Relaxed crystal structures

CeZnPO (R-3m), relaxed in r2SCAN+rVV10:
{"group": "R-3m", "cell": {"a": 3.977, "c": 31.097}, "sites": [["Ce", "6c", 0, 0, 0.1184], ["Zn", "6c", 0, 0, 0.304], ["P", "6c", 0, 0, 0.3851], ["O", "6c", 0, 0, 0.195]]}

PON (P1), relaxed in r2SCAN+rVV10:
{"group": "P1", "cell": {"a": 6.536, "b": 4.821, "c": 6.578, "alpha": 67.89, "beta": 84.67, "gamma": 106.5}, "sites": [["P", "1a", 0.2665, 0.803, 0], ["P", "1a", 0.7394, 0.231, 0.9226], ["P", "1a", 0.0589, 0.1208, 0.1907], ["P", "1a", 0.9699, 0.9238, 0.7063], ["N", "1a", 0.0943, 0.8201, 0.1783], ["O", "1a", 0.8154, 1.1101, 0.1542], ["O", "1a", 0.204, -0.0474, 0.7492], ["O", "1a", 0.9173, 0.1953, 0.7536], ["N", "1a", 0.2392, 0.4478, 0.0433], ["N", "1a", 0.7856, 0.5993, 0.831], ["N", "1a", 0.5099, 0.016, 0.9492], ["O", "1a", 0.0111, 1.0687, 0.4468]]}

P4ON6 (C2), relaxed in r2SCAN+rVV10:
{"group": "C2", "cell": {"a": 12.879, "b": 4.644, "c": 4.997, "beta": 114.92}, "sites": [["P", "4c", 0.246, 0.696, 0.1718], ["P", "4c", 0.1233, 0.1638, 0.1969], ["N", "4c", 0.1275, 0.8406, 0.1103], ["N", "4c", 0.2139, 0.3415, 0.0836], ["N", "4c", 0.1493, 0.246, 0.5225], ["O", "2a", 0, 0.2883, 0]]}

Be3O(P2O7) (R3m), relaxed in r2SCAN+rVV10:
{"group": "R3m", "cell": {"a": 5.384, "c": 18.603}, "sites": [["Be", "9b", 0.4882, 0.5118, 0.0299], ["P", "3a", 0, 0, 0.9727], ["P", "3a", 0, 0, 0.8049], ["O", "3a", 0, 0, 0.8901], ["O", "3a", 0, 0, 0.3362], ["O", "9b", 0.8425, 0.1575, -0.0021], ["O", "9b", 0.5121, 0.4879, 0.1139]]}

Fe2ZnP2 (P-4m2), relaxed in r2SCAN+rVV10:
{"group": "P-4m2", "cell": {"a": 3.811, "c": 5.464}, "sites": [["Fe", "1a", 0, 0, 0], ["Fe", "1b", 0.5, 0.5, 0], ["Zn", "1d", 0, 0, 0.5], ["P", "2g", 0, 0.5, 0.2319]]}
